Relaxed structures: Fm-3m Mg2Sn(111) on I4/mmm Ba2ZnN2(001)

5 cells of Mg2Sn(111) on 6 of Ba2ZnN2(001), with [1-21] along [010]; the film is strained by +4.4% and +0.5% in the plane and −1.0% along its normal. The learned potential PET-MAD placed the film on the substrate, for up to three pairs of terminations. DFT then relaxed up to 6 Å on each side of the interface, with the rest of the substrate held and the rest of the film rigid, and the same atoms of each slab alone.

The interface (48 Ba, 60 Mg, 48 N, 30 Sn and 24 Zn atoms), relaxed in r2SCAN+rVV10:
210
Lattice="-8.2916 0 0 -4.1458 -12.4373 0 0 0 60.48" pbc="T T F"
Ba -8.281 -8.293 6.85
Ba -4.135 -8.293 6.85
Ba -8.281 -4.147 6.85
Ba -4.135 -4.147 6.85
Ba -8.281 -0.002 6.85
Ba -4.135 -0.002 6.85
N -10.354 -10.367 7.237
N -6.208 -10.367 7.237
N -10.354 -6.221 7.237
N -6.208 -6.221 7.237
N -6.208 -2.075 7.237
N -2.063 -2.075 7.237
Zn -10.361 -10.364 9.043
Zn -6.216 -10.364 9.043
Zn -10.361 -6.219 9.043
Zn -6.216 -6.219 9.043
Zn -6.216 -2.073 9.043
Zn -2.07 -2.073 9.043
N -10.368 -10.359 10.86
N -6.223 -10.359 10.86
N -6.223 -6.213 10.86
N -2.077 -6.213 10.86
N -6.222 -2.067 10.86
N -2.077 -2.067 10.86
Ba -8.294 -8.293 11.001
Ba -4.149 -8.293 11.001
Ba -8.294 -4.147 11.001
Ba -4.149 -4.147 11.001
Ba -4.149 -0.001 11.001
Ba -0.003 -0.001 11.001
Ba -10.364 -10.364 13.435
Ba -6.219 -10.364 13.435
Ba -6.219 -6.219 13.435
Ba -2.073 -6.219 13.435
Ba -6.219 -2.073 13.435
Ba -2.073 -2.073 13.435
N -8.291 -8.291 13.616
N -4.146 -8.291 13.616
N -8.291 -4.146 13.616
N -4.146 -4.146 13.616
N -4.146 0 13.616
N 0 0 13.616
Zn -8.291 -8.291 15.44
Zn -4.146 -8.291 15.44
Zn -8.291 -4.146 15.44
Zn -4.146 -4.146 15.44
Zn -4.146 0 15.44
Zn 0 0 15.44
N -8.291 -8.291 17.265
N -4.146 -8.291 17.265
N -8.291 -4.146 17.265
N -4.146 -4.146 17.265
N -4.146 0 17.265
N 0 0 17.265
Ba -10.364 -10.364 17.446
Ba -6.219 -10.364 17.446
Ba -6.219 -6.219 17.446
Ba -2.073 -6.219 17.446
Ba -6.219 -2.073 17.446
Ba -2.073 -2.073 17.446
Ba -8.291 -8.291 19.892
Ba -4.146 -8.291 19.892
Ba -8.291 -4.146 19.892
Ba -4.146 -4.146 19.892
Ba -4.146 0 19.892
Ba 0 0 19.892
N -10.364 -10.364 20.073
N -6.219 -10.364 20.073
N -6.219 -6.219 20.073
N -2.073 -6.219 20.073
N -6.219 -2.073 20.073
N -2.073 -2.073 20.073
Zn -10.364 -10.364 21.897
Zn -6.219 -10.364 21.897
Zn -6.219 -6.219 21.897
Zn -2.073 -6.219 21.897
Zn -6.219 -2.073 21.897
Zn -2.073 -2.073 21.897
N -10.364 -10.364 23.722
N -6.219 -10.364 23.722
N -6.219 -6.219 23.722
N -2.073 -6.219 23.722
N -6.219 -2.073 23.722
N -2.073 -2.073 23.722
Ba -8.292 -8.292 23.903
Ba -4.146 -8.292 23.903
Ba -8.292 -4.146 23.903
Ba -4.146 -4.146 23.903
Ba -4.146 0 23.903
Ba 0 0 23.903
Ba -10.366 -10.346 26.315
Ba -10.36 -6.21 26.338
Ba -2.076 -2.081 26.32
Ba -6.212 -10.353 26.365
N -8.375 -8.386 26.376
Ba -6.201 -6.2 26.389
N -8.308 -4.217 26.377
Ba -6.203 -2.066 26.374
N -4.151 -0.033 26.594
N -0.035 -0.041 26.585
N -4.171 -8.303 26.714
N -4.162 -4.152 26.709
Zn -8.238 -8.201 28.159
Zn -8.241 -4.11 28.174
Zn -4.144 -12.421 28.388
Zn -8.273 -12.33 28.397
Zn -4.094 -8.18 28.525
Zn -4.095 -4.107 28.526
N -7.985 -7.931 29.897
N -8.179 -3.934 29.943
N -12.349 -12.381 30.203
N -8.245 -12.082 30.195
Ba -10.401 -10.3 30.191
Ba -1.972 -2.027 30.21
N -3.965 -8.158 30.364
Ba -10.032 -6.12 30.366
N -3.998 -3.965 30.36
Ba -6.342 -9.934 30.468
Ba -6.296 -2.2 30.505
Ba -6.191 -6.073 30.681
Mg -4.281 -12.413 32.168
Mg -8.378 -12.155 32.167
Mg -3.834 -8.275 32.404
Mg -3.841 -3.894 32.406
Sn -10.669 -11.01 33.609
Sn -2.378 -1.17 33.608
Sn -6.455 -8.501 33.67
Sn -2.33 -6.083 33.709
Sn -6.452 -3.673 33.68
Mg -7.859 -6.087 33.995
Mg -9.285 -8.71 34.51
Mg -9.275 -3.459 34.512
Mg -5.263 -10.944 34.662
Mg -4.967 -6.085 34.701
Mg -5.264 -1.22 34.654
Mg -10.645 -11.062 36.542
Mg -2.354 -1.103 36.54
Mg -6.484 -8.538 36.564
Mg -2.329 -6.081 36.602
Mg -6.482 -3.623 36.568
Sn -5.119 -11.056 37.53
Sn -9.265 -8.569 37.53
Sn -5.119 -6.082 37.53
Sn -9.265 -3.594 37.53
Sn -5.119 -1.107 37.53
Mg -7.895 -11.056 38.477
Mg -3.749 -8.569 38.477
Mg -7.895 -6.081 38.477
Mg -3.749 -3.594 38.477
Mg -7.895 -1.106 38.477
Mg -5.11 -11.055 40.433
Mg -9.255 -8.567 40.433
Mg -5.11 -6.08 40.433
Mg -9.255 -3.592 40.433
Mg -5.11 -1.105 40.433
Sn -7.883 -11.056 41.382
Sn -3.737 -8.569 41.382
Sn -7.883 -6.082 41.382
Sn -3.737 -3.594 41.382
Sn -7.883 -1.107 41.382
Mg -10.659 -11.056 42.33
Mg -6.513 -8.569 42.33
Mg -2.367 -6.081 42.33
Mg -6.513 -3.594 42.33
Mg -2.367 -1.106 42.33
Mg -7.873 -11.055 44.285
Mg -3.728 -8.567 44.285
Mg -7.873 -6.08 44.285
Mg -3.728 -3.592 44.285
Mg -7.873 -1.105 44.285
Sn -10.647 -11.056 45.235
Sn -6.501 -8.569 45.235
Sn -2.355 -6.082 45.235
Sn -6.501 -3.594 45.235
Sn -2.355 -1.107 45.235
Mg -5.131 -11.056 46.182
Mg -9.277 -8.569 46.182
Mg -5.131 -6.081 46.182
Mg -9.277 -3.594 46.182
Mg -5.131 -1.106 46.182
Mg -10.637 -11.055 48.138
Mg -6.492 -8.567 48.138
Mg -2.346 -6.08 48.138
Mg -6.491 -3.592 48.138
Mg -2.346 -1.105 48.138
Sn -5.119 -11.056 49.088
Sn -9.265 -8.569 49.088
Sn -5.119 -6.082 49.088
Sn -9.265 -3.594 49.088
Sn -5.119 -1.107 49.088
Mg -7.895 -11.058 50.074
Mg -3.75 -8.57 50.074
Mg -7.895 -6.083 50.074
Mg -3.75 -3.595 50.074
Mg -7.895 -1.108 50.074
Mg -5.12 -11.056 51.968
Mg -9.266 -8.568 51.968
Mg -5.12 -6.081 51.968
Mg -9.266 -3.593 51.968
Mg -5.12 -1.106 51.968
Sn -7.886 -11.06 53.041
Sn -3.74 -8.573 53.041
Sn -7.886 -6.085 53.041
Sn -3.74 -3.598 53.041
Sn -7.886 -1.11 53.041
Mg -10.662 -11.058 53.627
Mg -6.516 -8.57 53.627
Mg -2.37 -6.083 53.627
Mg -6.516 -3.595 53.627
Mg -2.37 -1.108 53.627

The strained slab of Fm-3m Mg2Sn(111) alone (60 Mg and 30 Sn atoms), relaxed in r2SCAN+rVV10:
90
Lattice="-8.2916 0 0 -4.1458 -12.4373 0 0 0 34.56" pbc="T T F"
Mg -7.858 -11.057 6.965
Mg -3.715 -8.572 6.966
Mg -7.862 -6.083 6.964
Mg -3.714 -3.595 6.968
Mg -7.861 -1.109 6.964
Sn -10.639 -11.06 7.55
Sn -6.493 -8.571 7.55
Sn -2.348 -6.085 7.55
Sn -6.493 -3.598 7.549
Sn -2.347 -1.109 7.549
Mg -5.105 -11.062 8.62
Mg -9.251 -8.573 8.62
Mg -5.106 -6.087 8.62
Mg -9.25 -3.599 8.619
Mg -5.106 -1.111 8.619
Mg -10.619 -11.057 10.508
Mg -6.473 -8.57 10.508
Mg -2.328 -6.082 10.508
Mg -6.473 -3.595 10.508
Mg -2.327 -1.107 10.508
Sn -5.108 -11.057 11.499
Sn -9.253 -8.569 11.499
Sn -5.108 -6.082 11.499
Sn -9.253 -3.594 11.499
Sn -5.108 -1.107 11.499
Mg -7.883 -11.056 12.446
Mg -3.738 -8.569 12.446
Mg -7.883 -6.081 12.446
Mg -3.737 -3.594 12.446
Mg -7.883 -1.106 12.446
Mg -5.098 -11.055 14.402
Mg -9.244 -8.567 14.402
Mg -5.098 -6.08 14.402
Mg -9.244 -3.592 14.402
Mg -5.098 -1.105 14.402
Sn -7.871 -11.057 15.352
Sn -3.726 -8.569 15.352
Sn -7.871 -6.082 15.352
Sn -3.726 -3.594 15.352
Sn -7.871 -1.107 15.352
Mg -10.647 -11.056 16.299
Mg -6.501 -8.569 16.299
Mg -2.356 -6.081 16.299
Mg -6.501 -3.594 16.299
Mg -2.356 -1.106 16.299
Mg -7.862 -11.055 18.255
Mg -3.716 -8.567 18.255
Mg -7.862 -6.08 18.255
Mg -3.716 -3.592 18.255
Mg -7.862 -1.105 18.255
Sn -10.635 -11.057 19.204
Sn -6.489 -8.569 19.204
Sn -2.344 -6.082 19.204
Sn -6.489 -3.594 19.204
Sn -2.344 -1.107 19.204
Mg -5.119 -11.056 20.152
Mg -9.265 -8.569 20.152
Mg -5.119 -6.081 20.152
Mg -9.265 -3.594 20.152
Mg -5.119 -1.106 20.152
Mg -10.626 -11.055 22.107
Mg -6.48 -8.567 22.107
Mg -2.334 -6.08 22.107
Mg -6.48 -3.592 22.107
Mg -2.334 -1.105 22.107
Sn -5.108 -11.057 23.057
Sn -9.253 -8.569 23.057
Sn -5.108 -6.082 23.057
Sn -9.253 -3.594 23.057
Sn -5.108 -1.107 23.057
Mg -7.884 -11.058 24.044
Mg -3.738 -8.57 24.044
Mg -7.884 -6.083 24.044
Mg -3.738 -3.595 24.044
Mg -7.884 -1.108 24.044
Mg -5.108 -11.056 25.937
Mg -9.254 -8.568 25.937
Mg -5.108 -6.081 25.937
Mg -9.254 -3.593 25.937
Mg -5.108 -1.106 25.937
Sn -7.875 -11.06 27.01
Sn -3.729 -8.573 27.01
Sn -7.875 -6.085 27.01
Sn -3.729 -3.598 27.01
Sn -7.874 -1.11 27.01
Mg -10.65 -11.058 27.596
Mg -6.505 -8.57 27.596
Mg -2.359 -6.083 27.596
Mg -6.505 -3.595 27.596
Mg -2.359 -1.108 27.596
